Relaxed structures from a DFT study of one Hf atom on free-standing graphene with a six-atom hole (one ring) whose 6 rim atoms are replaced by O

They can include metastable forms and reference structures, such as a clean host or a free molecule. Learned potentials proposed many of the starting structures, and made any amorphous part.

A slab (C60HfO6), relaxed in r2SCAN+rVV10:
67
Lattice="14.7285 0 0 -7.3642 12.7552 0 0 0 14" pbc="T T F"
O 12.288 1.391 5.899
O 0.041 2.823 5.898
C 3.659 0.713 6.014
C 6.138 0.717 6.02
C 8.617 0.715 6.031
C 11.086 0.691 6.007
O 2.466 1.427 6.003
C 4.902 1.412 6.015
C 7.376 1.43 6.023
C 9.852 1.406 6.035
C 2.462 2.813 6.009
C 4.917 2.837 6.015
C 7.375 2.838 6.014
C 9.837 2.841 6.039
C 1.248 3.514 6.006
C 3.681 3.543 6.016
C 6.139 3.547 6.015
C 8.609 3.549 6.021
C 1.245 4.941 6.033
C 3.689 4.961 6.022
C 6.143 4.975 6.019
C 8.606 4.974 6.039
C 0.011 5.672 6.035
C 2.462 5.665 6.03
C 4.924 5.679 6.021
C 7.373 5.695 6.03
C 0.011 7.089 6.017
C 2.463 7.097 6.022
C 4.926 7.108 6.024
C 7.373 7.11 6.035
C -1.221 7.804 6.036
C 1.244 7.802 6.012
C 3.7 7.813 6.02
C 6.146 7.832 6.027
C 8.605 7.833 6.043
C -3.697 9.234 6.042
C -1.229 9.232 6.028
C 1.248 9.227 6.013
C 3.715 9.23 6.015
C 6.163 9.258 6.023
C 8.586 9.259 6.035
C -2.454 9.939 6.033
C 0.01 9.937 6.017
C 2.474 9.93 6.014
O 7.374 9.941 6.025
C -4.922 9.964 6.035
C 4.942 9.958 6.014
C 0.009 11.345 6.02
O 4.921 11.348 6.002
O -4.907 11.354 6.025
C -2.466 11.363 6.026
C 2.481 11.353 6.015
C 3.722 12.045 6.009
C -3.71 12.062 6.022
C -1.229 12.058 6.023
C 1.249 12.055 6.021
C 11.055 3.549 6.125
C -1.211 4.972 6.12
C 11.057 4.954 6.116
C -2.429 5.672 6.114
C 9.827 5.677 6.068
C -2.44 7.098 6.065
C 9.824 7.11 6.058
C -3.68 7.817 6.057
C 12.264 2.779 6.338
C -1.149 3.54 6.333
Hf -1.297 2.305 8.102

A slab (C60HfO6), relaxed in r2SCAN+rVV10:
67
Lattice="14.7285 0 0 -7.3642 12.7552 0 0 0 14" pbc="T T F"
Hf -0.198 0.345 0.01
C 3.646 0.686 0.017
C 6.123 0.701 0.021
C 8.606 0.701 0.021
C 11.076 0.686 0.016
O 2.416 1.395 0.014
C 4.883 1.398 0.02
C 7.365 1.411 0.022
C 9.846 1.402 0.02
O 12.318 1.396 0.013
O -0.007 2.785 0.01
C 2.43 2.803 0.015
C 4.898 2.82 0.021
C 7.364 2.824 0.024
C 9.831 2.822 0.021
C 12.298 2.819 0.015
C -1.228 3.514 0.014
C 1.23 3.503 0.015
C 3.664 3.521 0.019
C 6.128 3.531 0.023
C 8.6 3.533 0.024
C 11.064 3.524 0.019
C -1.222 4.935 0.018
C 1.225 4.93 0.018
C 3.676 4.943 0.02
C 11.054 4.948 0.021
C 6.133 4.956 0.023
C 8.596 4.957 0.024
C -2.449 5.654 0.02
C 0.003 5.652 0.019
C 2.451 5.651 0.02
C 4.911 5.663 0.022
C 7.365 5.675 0.023
C 9.819 5.664 0.022
C -2.453 7.083 0.021
C 0.003 7.072 0.021
C 2.458 7.082 0.021
C 4.918 7.094 0.021
C 7.366 7.095 0.021
C 9.815 7.094 0.022
C -3.689 7.801 0.021
C -1.228 7.789 0.022
C 1.235 7.788 0.022
C 3.694 7.802 0.021
C 6.142 7.815 0.02
C 8.591 7.817 0.02
C -3.704 9.223 0.02
C -1.234 9.213 0.021
C 1.241 9.213 0.021
C 3.71 9.224 0.019
C 6.153 9.244 0.018
C 8.584 9.243 0.019
C -4.934 9.941 0.019
C -2.465 9.922 0.02
C 0.003 9.92 0.022
C 2.472 9.922 0.02
C 4.946 9.941 0.018
O 7.367 9.944 0.017
O -4.934 11.347 0.016
C -2.478 11.343 0.019
C 0.002 11.333 0.021
C 2.481 11.342 0.019
O 4.946 11.36 0.015
C -3.718 12.047 0.017
C -1.239 12.043 0.021
C 1.244 12.043 0.02
C 3.719 12.05 0.016

A slab (C60HfO6, net moment 2 μB), relaxed in r2SCAN+rVV10:
67
Lattice="14.7285 0 0 -7.3642 12.7552 0 0 0 14" pbc="T T F"
O 13.253 0.846 5.909
Hf 13.192 0.884 7.653
C 11.049 0.596 7.986
C 8.588 0.7 8.049
C 9.846 1.37 8.008
C 7.367 2.825 8.046
C 9.856 2.81 8.001
C 12.37 2.884 7.982
C 8.62 3.524 8.031
C 11.098 3.539 8.008
C 8.599 4.958 8.048
C 3.621 0.716 8.066
C 6.102 0.713 8.064
O 2.422 1.43 8.069
C 4.868 1.411 8.063
C 7.351 1.417 8.054
C 2.425 2.823 8.063
C 4.893 2.835 8.061
O -0.014 2.877 8.075
C 1.217 3.532 8.064
C 3.655 3.541 8.063
C 6.125 3.536 8.055
C -1.241 3.64 8.061
C -1.221 5.027 8.091
C 1.223 4.958 8.073
C 3.669 4.957 8.062
C 6.128 4.963 8.057
C 11.049 4.963 8.054
C -2.466 5.699 8.078
C 0.006 5.706 8.088
C 2.444 5.667 8.068
C 4.907 5.667 8.061
C 7.362 5.678 8.057
C 9.809 5.676 8.059
C -2.478 7.12 8.081
C -0.013 7.105 8.084
C 2.438 7.093 8.071
C 4.903 7.095 8.062
C 7.353 7.096 8.064
C 9.795 7.109 8.07
C -3.717 7.828 8.075
C -1.256 7.814 8.084
C 1.216 7.798 8.077
C 3.676 7.8 8.067
C 6.122 7.815 8.064
C 8.574 7.829 8.068
C -3.738 9.244 8.074
C -1.272 9.235 8.081
C 1.202 9.209 8.082
C 3.679 9.212 8.071
C 6.129 9.239 8.064
C 8.552 9.257 8.069
C -2.499 9.943 8.075
C -0.034 9.931 8.081
C 2.423 9.893 8.084
C 4.911 9.931 8.064
O 7.334 9.938 8.071
C -4.965 9.968 8.071
C -0.043 11.337 8.076
C 2.398 11.294 8.086
O 4.863 11.324 8.077
O -4.956 11.362 8.074
C -2.513 11.366 8.071
C 1.193 12.037 8.072
C 3.589 12.005 8.061
C -3.754 12.067 8.069
C -1.277 12.056 8.069

A slab (C60HfO6, net moment 2 μB), relaxed in r2SCAN+rVV10:
67
Lattice="14.7285 0 0 -7.3642 12.7552 0 0 0 14" pbc="T T F"
C 10.842 0.69 6.147
C 3.479 12.07 6.147
C 9.744 1.431 6.641
C 2.381 11.327 6.638
Hf 12.731 0.005 6.674
C 8.524 0.717 6.759
C 1.16 12.039 6.756
C 7.31 1.417 6.982
C 9.831 2.802 7.018
C 2.468 9.955 7.012
C -0.054 11.339 6.975
C 6.074 0.706 7.059
C 4.848 1.403 7.143
C 7.35 2.821 7.08
C 8.605 3.514 7.119
C -1.249 9.225 7.144
C 1.242 9.241 7.107
C -0.014 9.935 7.066
C -2.516 11.352 7.137
C -1.291 12.049 7.055
C 3.605 0.705 7.19
O 2.413 1.43 7.236
C 2.429 2.826 7.235
C 4.883 2.829 7.172
C 3.656 3.543 7.212
C 6.115 3.53 7.161
C 11.096 3.487 7.214
C 8.609 4.934 7.206
C 11.074 4.918 7.208
C -1.201 4.986 7.218
C 1.247 4.974 7.229
C 3.679 4.962 7.219
C 6.132 4.952 7.211
C 7.379 5.649 7.224
C 9.834 5.635 7.201
C -2.442 5.662 7.223
C 0.023 5.7 7.212
C 2.467 5.689 7.214
C 4.916 5.666 7.226
C -2.448 7.089 7.212
C 0.015 7.106 7.202
C 2.47 7.121 7.195
C 4.922 7.093 7.237
C 7.387 7.055 7.237
C 9.831 7.066 7.221
C -3.685 7.794 7.214
C -1.232 7.803 7.191
C 1.246 7.821 7.191
C 3.711 7.839 7.212
C 6.163 7.769 7.241
C 8.611 7.781 7.246
C -3.708 9.212 7.207
C 3.733 9.27 7.215
C -4.935 9.929 7.239
C -2.481 9.926 7.16
O -4.951 11.325 7.234
C -3.759 12.05 7.189
O 0.022 2.881 7.314
C 1.23 3.55 7.259
C -1.179 3.588 7.297
C 6.187 9.166 7.318
C 8.594 9.205 7.276
O 7.388 9.872 7.344
C 12.378 2.841 7.433
C 5.015 9.915 7.44
O 5.204 11.188 7.846
O 12.563 1.572 7.853

A slab (C60HfO6, net moment 2 μB), relaxed in r2SCAN+rVV10:
67
Lattice="14.7285 0 0 -7.3642 12.7552 0 0 0 14" pbc="T T F"
O 0.02 1.701 5.879
Hf 0.004 1.772 7.623
C -1.32 3.484 7.942
C 11.059 0.711 8.033
O 12.243 1.45 8.037
C 12.194 2.893 8.023
C 1.322 3.483 7.973
C -1.252 4.913 7.966
C 1.254 4.912 7.992
C 11.024 4.984 8.048
C 0.001 5.624 7.965
C -2.46 5.667 8.012
C -2.458 7.097 8.014
C 0.001 7.051 7.989
C 2.459 7.097 8.043
C -3.692 7.826 8.034
C -1.23 7.787 7.999
C 1.232 7.786 8.012
C -3.705 9.244 8.033
C -1.236 9.218 8.01
C 1.238 9.217 8.015
C 3.706 9.243 8.045
C -2.459 9.934 8.024
C 0.001 9.929 8.013
C 2.461 9.934 8.027
C -4.931 9.976 8.047
C 4.932 9.976 8.049
C 0.001 11.338 8.029
O -4.912 11.372 8.049
C -2.467 11.359 8.038
C 2.468 11.359 8.029
O 4.913 11.372 8.036
C -1.234 12.056 8.043
C 1.235 12.056 8.035
C 3.705 12.066 8.031
C 3.671 0.711 8.067
C 6.133 0.716 8.07
C 8.597 0.716 8.055
O 2.487 1.45 8.085
C 4.909 1.419 8.089
C 7.365 1.434 8.077
C 9.821 1.419 8.055
C 4.947 2.847 8.121
C 7.365 2.845 8.1
C 9.782 2.847 8.076
C 2.535 2.893 8.073
C 3.746 3.569 8.119
C 6.15 3.562 8.12
C 8.58 3.562 8.093
C 10.984 3.569 8.062
C 3.705 4.984 8.099
C 6.142 4.994 8.12
C 8.587 4.994 8.094
C 2.462 5.667 8.052
C 4.93 5.705 8.109
C 7.365 5.718 8.106
C 9.8 5.705 8.068
C 4.924 7.132 8.088
C 7.365 7.135 8.091
C 9.806 7.132 8.057
C 3.693 7.826 8.062
C 6.139 7.858 8.085
C 8.59 7.858 8.07
C 6.153 9.283 8.066
C 8.577 9.283 8.06
O 7.365 9.971 8.069
C -3.704 12.066 8.05
